Relaxed structures from a DFT study of Cu substituting for Al at the Σ5 (310)[001] symmetric tilt grain boundary in CsCl-type IrAl

They can include metastable forms and reference structures, such as a clean host or a free molecule. Learned potentials proposed many of the starting structures, and made any amorphous part.

A periodic cell (Al77CuIr78), relaxed in r2SCAN with the first 24 atoms held:
156
Lattice="8.9808 0 0 0 9.4666 0 0 0 25.6128" pbc="T T T"
Al 1.497 4.186 0
Al 4.49 4.186 0
Al 7.484 4.186 0
Ir 0 9.082 0
Ir 2.994 9.082 0
Ir 5.987 9.082 0
Al 1.497 1.358 1.299
Al 4.49 1.358 1.299
Al 7.484 1.358 1.299
Ir 0 6.044 1.29
Ir 2.994 6.044 1.29
Ir 5.987 6.044 1.29
Al 1.497 7.976 1.957
Al 4.49 7.976 1.957
Al 7.484 7.976 1.957
Al 1.497 7.976 23.656
Al 4.49 7.976 23.656
Al 7.484 7.976 23.656
Al 1.497 1.358 24.313
Al 4.49 1.358 24.313
Al 7.484 1.358 24.313
Ir 0 6.044 24.323
Ir 2.994 6.044 24.323
Ir 5.987 6.044 24.323
Ir 0 3.263 2.095
Ir 2.995 3.263 2.095
Ir 5.988 3.263 2.095
Ir 0 0.395 3.083
Ir 2.994 0.395 3.083
Ir 5.987 0.395 3.086
Al 1.497 5.181 3.09
Al 4.491 5.181 3.091
Al 7.484 5.181 3.09
Al 1.497 2.361 4.001
Al 4.492 2.361 4.003
Al 7.484 2.36 4.003
Ir 0 7.092 4.051
Ir 2.994 7.092 4.051
Ir 5.987 7.093 4.055
Ir 0 4.245 4.998
Ir 2.995 4.245 4.998
Ir 5.988 4.244 5
Al 1.497 8.958 4.991
Al 4.49 8.958 4.996
Al 7.485 8.958 4.996
Ir 0 1.41 5.906
Ir 2.995 1.41 5.906
Ir 5.988 1.41 5.914
Al 1.497 6.163 5.926
Al 4.49 6.163 5.925
Al 7.485 6.163 5.925
Al 1.498 3.312 6.896
Al 4.489 3.31 6.901
Al 7.487 3.31 6.901
Ir 0.004 8.056 6.905
Ir 2.992 8.056 6.905
Ir 5.988 8.059 6.918
Al 1.498 0.511 7.827
Al 4.485 0.504 7.845
Al 7.491 0.505 7.845
Ir 0.003 5.23 7.815
Ir 2.993 5.23 7.815
Ir 5.988 5.226 7.819
Ir 0.003 2.382 8.758
Ir 2.993 2.382 8.758
Ir 5.988 2.378 8.765
Al 4.486 7.109 8.827
Al 7.49 7.109 8.827
Al 1.498 7.12 8.866
Al 1.498 4.281 9.729
Al 4.486 4.295 9.733
Al 7.491 4.295 9.733
Ir 0.003 9.072 9.711
Ir 2.993 9.072 9.711
Ir 5.989 9.066 9.749
Ir 3.008 6.172 10.718
Ir 5.989 6.207 10.73
Ir 8.97 6.172 10.717
Al 4.488 1.48 10.842
Al 7.49 1.48 10.842
Al 1.498 1.435 10.871
Ir 0.004 3.396 11.521
Ir 2.992 3.396 11.521
Ir 5.989 3.418 11.522
Al 4.439 8.122 11.506
Al 7.54 8.122 11.506
Cu 1.498 8.095 11.624
Ir 5.989 0.399 12.805
Ir 3.018 0.484 12.845
Ir 8.961 0.483 12.845
Al 1.499 5.312 12.778
Al 4.483 5.279 12.795
Al 7.496 5.279 12.795
Al 1.498 8.109 13.989
Ir 0 3.428 14.089
Ir 2.995 3.428 14.089
Ir 5.988 3.434 14.09
Al 4.492 8.123 14.092
Al 7.485 8.123 14.092
Al 1.498 1.494 14.77
Al 4.494 1.497 14.762
Al 7.483 1.497 14.762
Ir 0 6.208 14.879
Ir 2.995 6.208 14.88
Ir 5.988 6.21 14.891
Al 1.498 4.298 15.88
Al 4.488 4.296 15.884
Al 7.488 4.297 15.884
Ir 0.011 9.065 15.867
Ir 2.984 9.065 15.867
Ir 5.988 9.076 15.877
Ir 2.994 2.38 16.85
Ir 5.988 2.38 16.848
Al 1.498 7.11 16.776
Al 4.487 7.109 16.787
Al 7.489 7.109 16.787
Ir 0.002 2.38 16.85
Al 1.498 0.509 17.777
Al 4.485 0.51 17.775
Al 7.491 0.51 17.775
Ir 0.003 5.227 17.795
Ir 2.994 5.227 17.794
Ir 5.988 5.227 17.793
Al 1.497 3.311 18.717
Al 4.491 3.311 18.716
Al 7.485 3.312 18.716
Ir 0.002 8.059 18.697
Ir 2.993 8.059 18.697
Ir 5.988 8.061 18.696
Ir 0.001 1.41 19.703
Ir 2.994 1.41 19.702
Ir 5.988 1.41 19.7
Al 1.497 6.161 19.689
Al 4.491 6.162 19.688
Al 7.484 6.162 19.688
Ir 0 4.244 20.614
Ir 2.994 4.244 20.614
Ir 5.987 4.245 20.613
Al 1.497 8.959 20.619
Al 4.49 8.959 20.618
Al 7.484 8.959 20.618
Al 1.497 2.361 21.612
Al 4.491 2.361 21.611
Al 7.484 2.361 21.611
Ir 0 7.092 21.557
Ir 2.994 7.092 21.557
Ir 5.987 7.092 21.557
Ir 0 0.393 22.527
Ir 2.994 0.393 22.526
Ir 5.987 0.394 22.526
Al 1.497 5.181 22.524
Al 4.491 5.181 22.523
Al 7.484 5.181 22.523
Ir 0.001 3.262 23.518
Ir 2.994 3.262 23.518
Ir 5.988 3.262 23.518

A periodic cell (Al77CuIr78), relaxed in r2SCAN with the first 24 atoms held:
156
Lattice="8.9808 0 0 0 9.4666 0 0 0 25.6128" pbc="T T T"
Al 1.497 4.186 0
Al 4.49 4.186 0
Al 7.484 4.186 0
Ir 0 9.082 0
Ir 2.994 9.082 0
Ir 5.987 9.082 0
Al 1.497 1.358 1.299
Al 4.49 1.358 1.299
Al 7.484 1.358 1.299
Ir 0 6.044 1.29
Ir 2.994 6.044 1.29
Ir 5.987 6.044 1.29
Al 1.497 7.976 1.957
Al 4.49 7.976 1.957
Al 7.484 7.976 1.957
Al 1.497 7.976 23.656
Al 4.49 7.976 23.656
Al 7.484 7.976 23.656
Al 1.497 1.358 24.313
Al 4.49 1.358 24.313
Al 7.484 1.358 24.313
Ir 0 6.044 24.323
Ir 2.994 6.044 24.323
Ir 5.987 6.044 24.323
Ir 0 3.263 2.094
Ir 2.995 3.262 2.094
Ir 5.988 3.262 2.093
Ir 0 0.394 3.083
Ir 2.994 0.394 3.083
Ir 5.988 0.394 3.084
Al 1.497 5.18 3.088
Al 4.49 5.18 3.088
Al 7.485 5.18 3.088
Al 1.498 2.361 3.999
Al 4.491 2.36 4
Al 7.485 2.36 4
Ir 0 7.092 4.052
Ir 2.994 7.092 4.052
Ir 5.988 7.091 4.054
Ir 0 4.243 4.995
Ir 2.995 4.243 4.995
Ir 5.988 4.242 4.995
Al 1.498 8.957 4.989
Al 4.491 8.958 4.989
Al 7.485 8.958 4.989
Ir 0.001 1.408 5.905
Ir 2.994 1.408 5.905
Ir 5.988 1.408 5.909
Al 1.498 6.159 5.921
Al 4.491 6.16 5.921
Al 7.486 6.16 5.921
Al 1.498 3.308 6.894
Al 4.491 3.305 6.894
Al 7.486 3.305 6.894
Ir 0.001 8.059 6.91
Ir 2.995 8.059 6.91
Ir 5.989 8.06 6.912
Al 1.498 0.508 7.831
Al 4.488 0.509 7.834
Al 7.489 0.509 7.835
Ir 0.001 5.219 7.807
Ir 2.995 5.219 7.807
Ir 5.989 5.222 7.811
Ir 0.005 2.376 8.759
Ir 2.991 2.375 8.759
Ir 5.989 2.374 8.763
Al 1.498 7.107 8.812
Al 4.494 7.108 8.815
Al 7.483 7.109 8.815
Al 1.499 4.286 9.739
Al 4.494 4.276 9.72
Al 7.483 4.276 9.721
Ir 0.007 9.074 9.742
Ir 2.99 9.074 9.742
Ir 5.989 9.079 9.739
Ir 3.022 6.185 10.67
Ir 5.989 6.2 10.715
Ir 8.956 6.185 10.669
Al 1.499 1.492 10.87
Al 4.474 1.505 10.866
Al 7.504 1.505 10.866
Ir 0.001 3.435 11.537
Ir 2.997 3.434 11.537
Ir 5.989 3.434 11.526
Al 1.499 8.037 11.524
Al 4.492 8.099 11.509
Al 7.487 8.099 11.509
Ir 0.005 0.353 12.806
Ir 2.992 0.354 12.806
Ir 5.989 0.4 12.806
Al 4.447 5.292 12.807
Al 7.531 5.293 12.807
Cu 1.499 5.58 12.806
Ir 2.995 3.437 14.077
Ir 5.988 3.438 14.089
Ir 8.98 3.437 14.077
Al 1.497 8.039 14.09
Al 4.49 8.101 14.106
Al 7.486 8.101 14.105
Al 1.498 1.494 14.741
Al 4.474 1.507 14.745
Al 7.502 1.507 14.745
Ir 3.02 6.188 14.944
Ir 5.988 6.204 14.899
Ir 8.955 6.188 14.945
Al 1.497 4.288 15.875
Al 4.493 4.279 15.894
Al 7.482 4.28 15.894
Ir 0.006 9.077 15.871
Ir 2.989 9.077 15.872
Ir 5.988 9.083 15.875
Ir 5.988 2.377 16.85
Al 1.497 7.108 16.801
Al 4.494 7.11 16.799
Al 7.482 7.11 16.799
Ir 0.004 2.378 16.854
Ir 2.991 2.378 16.854
Al 1.497 0.51 17.782
Al 4.487 0.511 17.779
Al 7.489 0.511 17.779
Ir 0.001 5.221 17.807
Ir 2.994 5.221 17.807
Ir 5.988 5.224 17.803
Al 1.497 3.31 18.72
Al 4.49 3.308 18.719
Al 7.485 3.308 18.719
Ir 0 8.061 18.703
Ir 2.994 8.061 18.703
Ir 5.987 8.062 18.701
Ir 0 1.409 19.709
Ir 2.994 1.409 19.709
Ir 5.987 1.409 19.705
Al 1.497 6.159 19.693
Al 4.49 6.16 19.692
Al 7.485 6.16 19.692
Ir -0.001 4.244 20.618
Ir 2.994 4.244 20.618
Ir 5.987 4.243 20.618
Al 1.497 8.958 20.624
Al 4.49 8.959 20.623
Al 7.484 8.959 20.623
Al 1.497 2.362 21.614
Al 4.491 2.361 21.613
Al 7.484 2.361 21.613
Ir 0 7.092 21.56
Ir 2.994 7.092 21.56
Ir 5.987 7.091 21.559
Ir 0 0.393 22.53
Ir 2.994 0.393 22.53
Ir 5.987 0.393 22.529
Al 1.497 5.179 22.525
Al 4.49 5.179 22.525
Al 7.484 5.179 22.525
Ir 0 3.261 23.519
Ir 2.995 3.261 23.519
Ir 5.988 3.261 23.52

A periodic cell (Al77CuIr78), relaxed in r2SCAN with the first 24 atoms held:
156
Lattice="8.9808 0 0 0 9.4666 0 0 0 25.6128" pbc="T T T"
Al 1.497 4.186 0
Al 4.49 4.186 0
Al 7.484 4.186 0
Ir 0 9.082 0
Ir 2.994 9.082 0
Ir 5.987 9.082 0
Al 1.497 1.358 1.299
Al 4.49 1.358 1.299
Al 7.484 1.358 1.299
Ir 0 6.044 1.29
Ir 2.994 6.044 1.29
Ir 5.987 6.044 1.29
Al 1.497 7.976 1.957
Al 4.49 7.976 1.957
Al 7.484 7.976 1.957
Al 1.497 7.976 23.656
Al 4.49 7.976 23.656
Al 7.484 7.976 23.656
Al 1.497 1.358 24.313
Al 4.49 1.358 24.313
Al 7.484 1.358 24.313
Ir 0 6.044 24.323
Ir 2.994 6.044 24.323
Ir 5.987 6.044 24.323
Ir 0.001 3.265 2.091
Ir 2.995 3.265 2.091
Ir 5.988 3.265 2.093
Ir 0 0.398 3.077
Ir 2.994 0.398 3.077
Ir 5.988 0.399 3.081
Al 1.497 5.184 3.09
Al 4.491 5.184 3.091
Al 7.484 5.184 3.091
Al 1.497 2.369 3.997
Al 4.491 2.369 3.999
Al 7.485 2.369 3.998
Ir 0 7.098 4.046
Ir 2.994 7.098 4.046
Ir 5.987 7.098 4.05
Ir 0 4.251 4.997
Ir 2.995 4.251 4.997
Ir 5.988 4.251 5.002
Al 1.497 8.966 4.986
Al 4.492 8.967 4.987
Al 7.484 8.967 4.987
Ir 0.002 1.419 5.894
Ir 2.993 1.419 5.894
Ir 5.988 1.423 5.901
Al 1.497 6.172 5.918
Al 4.491 6.171 5.92
Al 7.485 6.171 5.92
Al 1.498 3.319 6.899
Al 4.486 3.316 6.909
Al 7.49 3.316 6.909
Ir 0 8.07 6.892
Ir 2.996 8.07 6.892
Ir 5.988 8.072 6.906
Al 1.498 0.538 7.83
Al 4.494 0.531 7.819
Al 7.482 0.53 7.819
Ir 0 5.246 7.812
Ir 2.996 5.246 7.811
Ir 5.989 5.243 7.819
Ir 2.999 2.397 8.756
Ir 5.988 2.391 8.767
Ir 8.978 2.397 8.756
Al 1.498 7.123 8.813
Al 4.489 7.13 8.819
Al 7.488 7.13 8.819
Al 1.498 4.296 9.708
Al 4.489 4.307 9.729
Al 7.488 4.307 9.73
Ir 3.006 9.078 9.685
Ir 5.988 9.096 9.733
Ir 8.971 9.078 9.685
Ir 0.005 6.232 10.723
Ir 2.992 6.232 10.723
Ir 5.989 6.222 10.725
Cu 1.499 1.428 10.922
Al 4.44 1.498 10.864
Al 7.536 1.498 10.864
Ir 5.988 3.415 11.514
Ir 0.019 3.464 11.512
Ir 2.977 3.465 11.511
Al 4.478 8.143 11.502
Al 7.5 8.143 11.502
Al 1.498 8.195 11.483
Ir 5.989 0.406 12.816
Al 1.499 5.283 12.805
Al 4.482 5.254 12.787
Al 7.495 5.254 12.787
Ir 3.004 0.368 12.896
Ir 8.974 0.367 12.896
Ir 0.003 3.402 14.094
Ir 2.991 3.401 14.094
Ir 5.988 3.408 14.093
Al 1.498 8.08 14.101
Al 4.492 8.096 14.1
Al 7.483 8.096 14.1
Al 1.498 1.478 14.78
Al 4.494 1.479 14.775
Al 7.483 1.479 14.775
Ir 2.995 6.184 14.896
Ir 5.988 6.191 14.889
Ir 8.98 6.184 14.896
Al 1.497 4.273 15.887
Al 4.49 4.274 15.886
Al 7.485 4.274 15.886
Ir 0.001 9.053 15.894
Ir 2.995 9.053 15.894
Ir 5.988 9.057 15.889
Al 1.497 7.09 16.798
Al 4.492 7.09 16.797
Al 7.483 7.09 16.797
Ir 0 2.365 16.861
Ir 2.995 2.365 16.861
Ir 5.988 2.365 16.858
Al 1.497 0.498 17.79
Al 4.49 0.498 17.79
Al 7.485 0.498 17.79
Ir 0.001 5.212 17.8
Ir 2.995 5.212 17.8
Ir 5.988 5.212 17.799
Al 1.497 3.3 18.724
Al 4.491 3.3 18.724
Al 7.484 3.3 18.724
Ir 0 8.049 18.706
Ir 2.994 8.049 18.706
Ir 5.987 8.048 18.706
Ir 0 1.401 19.711
Ir 2.994 1.401 19.711
Ir 5.987 1.401 19.71
Al 1.497 6.151 19.693
Al 4.49 6.151 19.693
Al 7.484 6.151 19.693
Ir 0 4.237 20.619
Ir 2.993 4.237 20.618
Ir 5.987 4.237 20.619
Al 1.497 8.95 20.625
Al 4.49 8.95 20.625
Al 7.484 8.95 20.626
Al 1.497 2.356 21.616
Al 4.491 2.356 21.616
Al 7.484 2.356 21.616
Ir 0 7.086 21.56
Ir 2.994 7.086 21.56
Ir 5.987 7.085 21.56
Ir 0 0.39 22.53
Ir 2.994 0.389 22.53
Ir 5.987 0.389 22.53
Al 1.497 5.176 22.527
Al 4.49 5.176 22.527
Al 7.484 5.176 22.527
Ir 0 3.26 23.52
Ir 2.994 3.26 23.52
Ir 5.987 3.26 23.52

A periodic cell (Al77CuIr78), relaxed in r2SCAN with the first 24 atoms held:
156
Lattice="8.9808 0 0 0 9.4666 0 0 0 25.6128" pbc="T T T"
Al 1.497 4.186 0
Al 4.49 4.186 0
Al 7.484 4.186 0
Ir 0 9.082 0
Ir 2.994 9.082 0
Ir 5.987 9.082 0
Al 1.497 1.358 1.299
Al 4.49 1.358 1.299
Al 7.484 1.358 1.299
Ir 0 6.044 1.29
Ir 2.994 6.044 1.29
Ir 5.987 6.044 1.29
Al 1.497 7.976 1.957
Al 4.49 7.976 1.957
Al 7.484 7.976 1.957
Al 1.497 7.976 23.656
Al 4.49 7.976 23.656
Al 7.484 7.976 23.656
Al 1.497 1.358 24.313
Al 4.49 1.358 24.313
Al 7.484 1.358 24.313
Ir 0 6.044 24.323
Ir 2.994 6.044 24.323
Ir 5.987 6.044 24.323
Ir 0 3.264 2.089
Ir 2.996 3.264 2.089
Ir 5.988 3.264 2.092
Ir 0 0.395 3.078
Ir 2.994 0.395 3.078
Ir 5.988 0.395 3.082
Al 1.497 5.181 3.088
Al 4.49 5.182 3.09
Al 7.485 5.182 3.09
Al 1.498 2.365 3.997
Al 4.491 2.363 3.998
Al 7.485 2.363 3.998
Ir 0 7.095 4.049
Ir 2.994 7.095 4.049
Ir 5.987 7.093 4.054
Ir 0.002 4.242 4.986
Ir 2.993 4.242 4.987
Ir 5.988 4.245 4.994
Al 1.498 8.96 4.987
Al 4.49 8.96 4.991
Al 7.486 8.96 4.991
Ir 0.004 1.414 5.894
Ir 2.992 1.414 5.894
Ir 5.988 1.413 5.902
Al 1.498 6.163 5.919
Al 4.489 6.161 5.924
Al 7.487 6.162 5.923
Al 1.498 3.32 6.92
Al 4.489 3.308 6.894
Al 7.487 3.308 6.894
Ir 0.003 8.069 6.906
Ir 2.994 8.069 6.906
Ir 5.989 8.065 6.911
Al 1.498 0.513 7.822
Al 4.487 0.521 7.828
Al 7.49 0.521 7.828
Ir 3.012 5.234 7.787
Ir 5.989 5.224 7.814
Ir 8.965 5.234 7.786
Ir 3.003 2.36 8.757
Ir 5.988 2.38 8.761
Ir 8.975 2.359 8.756
Al 1.498 7.066 8.822
Al 4.487 7.102 8.813
Al 7.491 7.102 8.813
Cu 1.497 4.326 9.665
Al 4.465 4.284 9.717
Al 7.513 4.284 9.717
Ir 0.005 9.064 9.725
Ir 2.993 9.064 9.725
Ir 5.989 9.071 9.731
Ir 3.004 6.201 10.735
Ir 5.989 6.188 10.704
Ir 8.975 6.202 10.735
Al 1.498 1.506 10.821
Al 4.481 1.498 10.85
Al 7.497 1.498 10.849
Ir 0.024 3.435 11.518
Ir 2.971 3.436 11.516
Ir 5.989 3.421 11.514
Al 1.499 8.105 11.5
Al 4.486 8.094 11.498
Al 7.493 8.094 11.498
Ir 0.004 0.382 12.8
Ir 2.995 0.382 12.8
Ir 5.99 0.376 12.794
Al 1.499 5.279 12.796
Al 4.493 5.267 12.795
Al 7.486 5.268 12.795
Ir 3.007 3.413 14.084
Ir 5.988 3.419 14.092
Ir 8.969 3.413 14.085
Al 1.498 8.104 14.099
Al 4.488 8.106 14.099
Al 7.488 8.106 14.099
Al 1.498 1.489 14.752
Al 4.494 1.482 14.756
Al 7.483 1.482 14.756
Ir 2.995 6.197 14.895
Ir 5.987 6.201 14.891
Ir 8.98 6.197 14.896
Al 1.498 4.279 15.878
Al 4.492 4.284 15.889
Al 7.484 4.284 15.889
Ir 0.002 9.071 15.883
Ir 2.994 9.071 15.883
Ir 5.988 9.069 15.883
Al 1.498 7.1 16.796
Al 4.49 7.102 16.796
Al 7.485 7.102 16.796
Ir 0.002 2.373 16.852
Ir 2.994 2.373 16.852
Ir 5.988 2.372 16.853
Al 1.498 0.507 17.787
Al 4.491 0.507 17.787
Al 7.485 0.507 17.787
Ir 0.002 5.22 17.796
Ir 2.994 5.22 17.796
Ir 5.988 5.221 17.796
Al 1.497 3.306 18.719
Al 4.491 3.306 18.719
Al 7.485 3.306 18.72
Ir 0.001 8.055 18.704
Ir 2.994 8.055 18.704
Ir 5.988 8.055 18.704
Ir 0 1.407 19.707
Ir 2.994 1.407 19.707
Ir 5.987 1.407 19.707
Al 1.497 6.156 19.692
Al 4.49 6.156 19.692
Al 7.485 6.156 19.692
Ir 0 4.242 20.615
Ir 2.993 4.242 20.615
Ir 5.987 4.241 20.616
Al 1.497 8.955 20.624
Al 4.491 8.955 20.624
Al 7.484 8.955 20.624
Al 1.497 2.36 21.614
Al 4.491 2.36 21.615
Al 7.484 2.36 21.615
Ir 0 7.089 21.56
Ir 2.993 7.089 21.56
Ir 5.987 7.088 21.56
Ir 0 0.392 22.529
Ir 2.994 0.392 22.529
Ir 5.987 0.392 22.529
Al 1.497 5.178 22.526
Al 4.49 5.178 22.526
Al 7.484 5.178 22.526
Ir 0.001 3.261 23.519
Ir 2.994 3.261 23.518
Ir 5.988 3.261 23.52

A slab (Al77CuIr78), relaxed in r2SCAN with the first 24 atoms held:
156
Lattice="8.9808 0 0 0 9.4666 0 0 0 38.58" pbc="T T F"
Al 1.499 7.913 16.852
Al 4.492 7.913 16.852
Al 7.486 7.913 16.852
Al 1.499 1.309 17.515
Al 4.492 1.309 17.515
Al 7.486 1.309 17.515
Ir 0.002 5.98 17.542
Ir 2.995 5.98 17.542
Ir 5.989 5.98 17.542
Al 1.499 4.112 18.808
Al 4.492 4.112 18.808
Al 7.486 4.112 18.808
Ir 0.002 9.014 18.815
Ir 2.995 9.014 18.815
Ir 5.989 9.014 18.815
Al 1.499 1.297 20.113
Al 4.492 1.297 20.113
Al 7.486 1.297 20.113
Ir 0.002 5.979 20.097
Ir 2.995 5.979 20.097
Ir 5.989 5.979 20.097
Al 1.499 7.908 20.777
Al 4.492 7.908 20.777
Al 7.486 7.908 20.777
Al 1.501 5.067 6.49
Al 4.495 5.067 6.49
Al 7.488 5.067 6.49
Ir 0.005 3.243 7.345
Ir 2.999 3.243 7.345
Ir 5.992 3.243 7.345
Al 1.5 1.298 8.037
Al 4.494 1.298 8.037
Al 7.488 1.298 8.037
Ir 0.003 6.149 8.191
Ir 2.997 6.149 8.191
Ir 5.991 6.149 8.191
Al 1.5 4.262 9.109
Al 4.494 4.262 9.109
Al 7.487 4.263 9.109
Ir 0.002 8.997 9.114
Ir 2.995 8.997 9.114
Ir 5.989 8.997 9.114
Al 1.5 7.115 9.977
Al 4.493 7.115 9.977
Al 7.487 7.115 9.977
Ir 0.003 2.338 10.098
Ir 2.997 2.338 10.098
Ir 5.991 2.338 10.098
Al 1.5 0.415 10.93
Al 4.493 0.415 10.93
Al 7.487 0.415 10.93
Ir 0.003 5.188 11.027
Ir 2.997 5.188 11.027
Ir 5.99 5.188 11.027
Al 1.5 3.265 11.929
Al 4.493 3.265 11.929
Al 7.487 3.265 11.929
Ir 0.003 7.991 11.964
Ir 2.996 7.991 11.964
Ir 5.99 7.991 11.964
Ir 0.002 1.348 12.907
Ir 2.996 1.348 12.907
Ir 5.99 1.348 12.907
Al 1.499 6.109 12.904
Al 4.493 6.109 12.904
Al 7.487 6.109 12.904
Ir 0.003 4.192 13.833
Ir 2.996 4.192 13.833
Ir 5.99 4.192 13.833
Al 1.499 8.908 13.83
Al 4.493 8.908 13.83
Al 7.486 8.908 13.83
Al 1.499 2.3 14.8
Al 4.493 2.3 14.8
Al 7.486 2.3 14.8
Ir 0.002 7.037 14.795
Ir 2.996 7.037 14.795
Ir 5.989 7.037 14.795
Ir 0.002 0.339 15.743
Ir 2.996 0.339 15.743
Ir 5.989 0.339 15.743
Al 1.499 5.125 15.733
Al 4.492 5.125 15.733
Al 7.486 5.125 15.733
Ir 0.003 3.208 16.715
Ir 2.996 3.209 16.715
Ir 5.99 3.208 16.715
Ir 0.002 3.204 20.904
Ir 2.995 3.204 20.904
Ir 5.989 3.204 20.904
Ir 0.002 0.332 21.89
Ir 2.996 0.332 21.891
Ir 5.989 0.331 21.889
Al 1.499 5.122 21.897
Al 4.493 5.121 21.896
Al 7.486 5.121 21.896
Al 1.499 2.296 22.81
Al 4.493 2.296 22.81
Al 7.486 2.296 22.81
Ir 0.002 7.03 22.852
Ir 2.996 7.029 22.852
Ir 5.989 7.03 22.852
Ir 0.002 4.182 23.789
Ir 2.996 4.182 23.788
Ir 5.989 4.182 23.791
Al 1.499 8.889 23.808
Al 4.492 8.889 23.807
Al 7.487 8.889 23.807
Ir 0.002 1.346 24.707
Ir 2.997 1.346 24.707
Ir 5.99 1.345 24.707
Al 1.499 6.099 24.734
Al 4.495 6.098 24.733
Al 7.485 6.098 24.733
Al 1.499 3.26 25.682
Al 4.495 3.259 25.686
Al 7.485 3.259 25.686
Ir 0.002 7.981 25.7
Ir 2.997 7.981 25.7
Ir 5.99 7.982 25.703
Ir -0.001 5.152 26.601
Ir 3 5.152 26.6
Ir 5.99 5.151 26.609
Al 1.5 0.421 26.652
Al 4.493 0.421 26.652
Al 7.487 0.421 26.651
Ir 0.001 2.335 27.526
Ir 2.998 2.335 27.526
Ir 5.99 2.337 27.54
Al 1.499 7.037 27.657
Al 4.496 7.04 27.66
Al 7.484 7.04 27.661
Ir 0.002 8.958 28.484
Ir 2.998 8.958 28.484
Ir 5.991 8.97 28.499
Al 1.5 4.286 28.56
Al 4.504 4.273 28.604
Al 7.477 4.273 28.604
Al 1.5 1.427 29.489
Al 4.488 1.421 29.48
Al 7.494 1.42 29.48
Ir 3.002 6.15 29.466
Ir 8.977 6.149 29.468
Ir 5.99 6.17 29.48
Ir 0.021 3.315 30.328
Ir 2.98 3.315 30.328
Ir 5.991 3.3 30.394
Al 1.5 7.901 30.527
Al 4.489 7.946 30.55
Al 7.493 7.947 30.551
Ir 0.03 0.38 31.216
Ir 2.973 0.381 31.216
Ir 5.991 0.438 31.256
Al 4.397 2.233 32.083
Al 7.584 2.232 32.081
Cu 1.502 2.273 32.173
